Relaxed surfaces of WC2Re3 (P-6m2)

Miller indices refer to the conventional cell with roughly a = 2.9 Å, c = 10.0 Å. A slab's termination, or an adsorbate's site, needn't be the most stable one. Unless it was free, the lattice is the bulk crystal's, which may come from another functional.

A (10-10) slab (10 C, 15 Re and 5 W atoms), relaxed in r2SCAN with the first 12 atoms held:
30
Lattice="2.8541 0 0 0 9.9588 0 0 0 25.4508" pbc="T T F"
C 0 1.453 10.666
Re 0 4.979 10.666
C 0 8.506 10.666
W 0 0 12.313
Re 0 2.812 12.313
Re 0 7.147 12.313
C 1.427 1.453 13.137
Re 1.427 4.979 13.137
C 1.427 8.506 13.137
W 1.427 0 14.785
Re 1.427 2.812 14.785
Re 1.427 7.147 14.785
W 0 0 7.388
Re 0 2.853 7.499
Re 0 7.105 7.499
C 1.427 1.441 8.134
C 1.427 8.518 8.134
Re 1.427 4.979 8.252
W 1.427 0 9.814
Re 1.427 2.801 9.835
Re 1.427 7.157 9.835
C 0 1.423 15.598
Re 0 4.979 15.604
C 0 8.536 15.598
Re 0 2.779 17.241
Re 0 7.18 17.241
W 0 0 17.337
C 1.427 1.502 17.932
Re 1.427 4.979 17.853
C 1.427 8.456 17.932

A (0001) slab (4 C, 6 Re and 2 W atoms), relaxed in r2SCAN with the first 6 atoms held:
12
Lattice="2.8541 0 0 -1.427 2.4717 0 0 0 32.4902" pbc="T T F"
C 0 1.648 11.635
Re 0 0 12.994
Re 0 1.648 15.161
Re 0 0 17.329
C 0 1.648 18.688
W 0 0 20.141
Re 0 0 7.412
C 0 1.648 8.702
W 0 0 10.191
C 0 1.648 21.555
Re 0 0 22.965
Re 0 1.648 25.003

A (10-11) slab (10 C, 15 Re and 5 W atoms), relaxed in r2SCAN with the first 12 atoms held:
30
Lattice="2.8541 0 0 1.427 10.261 0 0 0 26.1627" pbc="T T F"
C 2.854 7.462 10.896
Re 2.854 1.538 11.124
C 1.427 0.021 11.596
Re 2.854 5.746 12.168
Re 1.427 3.444 12.445
W 2.854 8.475 12.845
C 1.427 6.866 13.295
Re 1.427 0.943 13.523
C 1.427 9.686 13.995
Re 1.427 5.15 14.567
Re 2.854 2.848 14.844
W 1.427 7.879 15.244
Re 2.853 6.756 7.495
Re 1.427 4.608 7.824
W 2.854 9.634 8.081
C 1.427 8.066 8.37
Re 1.427 2.181 8.78
C 2.854 0.633 9.099
Re 1.427 6.321 9.769
Re 2.854 4.022 10.12
W 1.427 9.071 10.409
C 2.854 6.296 15.696
Re 2.854 0.374 15.891
C 2.854 9.107 16.375
Re 2.854 4.592 16.977
Re 1.427 2.231 17.122
W 2.854 7.268 17.71
C 1.427 5.696 17.931
Re 2.854 9.988 18.22
C 1.427 8.642 18.619

A (20-21) slab (18 C, 27 Re and 9 W atoms), relaxed in r2SCAN with the first 20 atoms held:
54
Lattice="2.8541 0 0 1.427 20.0704 0 0 0 25.8945" pbc="T T F"
Re 1.427 16.671 11.049
C 2.854 10.919 11.166
W 1.427 19.462 11.396
Re 2.854 14.419 11.6
Re 2.854 2.182 11.742
C 2.854 17.918 12.034
Re 2.854 6.484 12.276
C 1.427 0.732 12.392
W 2.854 9.274 12.622
Re 1.427 4.231 12.827
Re 2.854 12.065 12.968
C 1.427 7.731 13.261
Re 2.854 16.367 13.502
C 1.427 10.615 13.619
W 2.854 19.157 13.849
Re 1.427 14.114 14.053
Re 1.427 1.877 14.195
C 1.427 17.614 14.487
Re 1.427 6.179 14.729
C 2.854 0.427 14.845
Re 2.854 6.938 7.516
W 2.854 9.854 7.744
Re 1.425 4.842 8.105
C 1.427 8.342 8.246
Re 2.854 12.701 8.19
C 1.427 11.219 8.643
Re 2.854 16.903 8.715
W 2.854 19.752 8.979
Re 1.427 14.709 9.216
Re 1.427 2.533 9.339
C 1.427 18.222 9.533
Re 1.427 6.764 9.828
C 2.854 1.035 9.852
W 1.427 9.566 10.138
Re 2.853 4.527 10.452
Re 1.427 12.355 10.503
C 2.854 8.047 10.801
W 1.427 8.976 15.1
Re 2.854 3.935 15.278
Re 1.427 11.787 15.391
C 2.854 7.47 15.716
Re 1.427 16.104 15.973
C 2.854 10.326 16.064
Re 2.855 13.771 16.388
W 1.427 18.858 16.389
Re 2.854 1.556 16.639
C 2.854 17.287 16.792
C 1.427 0.193 17.164
Re 2.854 5.905 17.167
Re 1.427 3.664 17.516
W 2.854 8.644 17.611
Re 2.854 11.417 17.787
C 1.427 7.118 18.018
C 1.427 10.137 18.351

A (10-12) slab (10 C, 15 Re and 5 W atoms), relaxed in r2SCAN with the first 11 atoms held:
30
Lattice="2.8541 0 0 0 11.1182 0 0 0 24.9798" pbc="T T F"
Re 0 6.402 10.548
Re 1.427 1.42 10.834
C 0 10.954 10.968
W 0 8.92 11.798
C 1.427 7.253 11.89
Re 0 2.995 12.536
Re 1.427 5.303 12.762
Re 0 0.321 13.048
C 1.427 9.855 13.182
W 1.427 7.821 14.012
C 0 6.154 14.104
W 0 11.002 7.409
C 1.427 9.462 7.518
Re 0 5.185 8.307
Re 1.427 7.503 8.367
C 1.427 0.958 8.656
Re 0 2.545 8.679
W 1.427 10.04 9.569
C 0 8.361 9.681
Re 1.427 4.067 10.366
Re 1.427 1.941 14.742
Re 0 4.232 14.965
Re 1.427 10.378 15.229
C 0 8.771 15.378
W 0 6.693 16.295
C 1.427 5.012 16.38
Re 0 0.845 16.818
Re 1.427 3.068 17.046
C 1.427 7.85 17.447
Re 0 9.257 17.362

A (20-23) slab (18 C, 27 Re and 9 W atoms), relaxed in r2SCAN with the first 24 atoms held:
54
Lattice="2.8541 0 0 1.427 21.2531 0 0 0 25.2846" pbc="T T F"
Re 1.427 1.773 10.667
W 2.854 9.333 10.845
C 2.854 0.212 10.965
Re 2.854 14.574 11.038
Re 1.427 16.893 11.022
C 1.427 7.684 11.11
Re 2.854 11.968 11.826
W 1.427 19.528 12.003
C 1.427 10.407 12.124
Re 2.854 3.517 12.196
Re 1.427 5.835 12.18
C 2.854 17.879 12.268
Re 2.854 0.911 12.984
W 1.427 8.471 13.161
Re 2.854 16.031 13.338
C 2.854 20.603 13.282
C 2.854 6.822 13.426
Re 1.427 13.712 13.354
Re 1.427 11.106 14.142
W 2.854 18.666 14.319
C 2.854 9.545 14.44
Re 1.427 2.654 14.512
Re 2.854 4.973 14.496
C 1.427 17.017 14.584
W 1.427 21.133 7.417
Re 2.854 5.187 7.741
Re 1.427 7.373 7.66
C 2.854 19.619 7.688
Re 2.854 2.655 8.421
C 1.427 1.08 8.54
W 1.427 10.163 8.581
C 2.854 8.566 8.682
Re 2.854 17.763 8.736
Re 1.427 15.468 8.899
Re 1.427 12.876 9.54
C 2.854 11.299 9.726
W 2.854 20.409 9.669
Re 1.427 4.346 9.949
Re 2.854 6.675 9.864
C 1.427 18.754 9.956
Re 1.427 0.076 15.267
W 2.854 7.559 15.557
Re 2.854 12.829 15.551
C 1.427 19.751 15.581
Re 1.427 15.196 15.677
C 1.427 5.9 15.812
Re 2.854 10.207 16.374
C 1.427 8.818 16.595
Re 2.854 1.812 16.695
Re 1.427 4.033 16.68
C 2.854 16.191 16.745
W 1.427 17.781 16.698
Re 1.427 20.434 17.507
C 2.854 19.046 17.755

A (10-13) slab (12 C, 18 Re and 6 W atoms), relaxed in r2SCAN with the first 12 atoms held:
36
Lattice="2.8541 0 0 1.427 12.4162 0 0 0 25.4097" pbc="T T F"
C 2.854 10.137 11.335
Re 2.854 2.026 11.459
Re 1.427 11.719 11.486
C 1.427 6.33 11.582
W 2.854 7.988 11.789
Re 1.427 4.256 12.092
C 1.427 8.661 13.318
Re 1.427 0.55 13.441
Re 2.854 10.243 13.468
C 2.854 4.854 13.565
W 1.427 6.512 13.772
Re 2.854 2.78 14.075
C 1.427 0.788 7.431
Re 2.854 2.206 7.584
C 1.427 9.417 7.645
Re 2.855 4.962 7.66
W 2.854 10.928 7.803
Re 1.427 7.188 8.142
C 1.427 11.604 9.346
Re 1.427 0.766 9.514
Re 1.427 3.465 9.537
C 2.854 7.823 9.575
W 1.427 9.487 9.769
Re 2.854 5.729 10.072
C 2.854 7.185 15.327
Re 1.427 11.518 15.427
Re 1.427 8.784 15.451
C 1.427 3.379 15.584
W 2.854 5.038 15.766
Re 1.427 1.324 16.056
C 1.427 5.669 17.319
Re 2.854 10.084 17.282
Re 2.854 7.274 17.357
C 2.854 1.863 17.594
W 1.427 3.528 17.689
Re 1.427 12.24 17.886
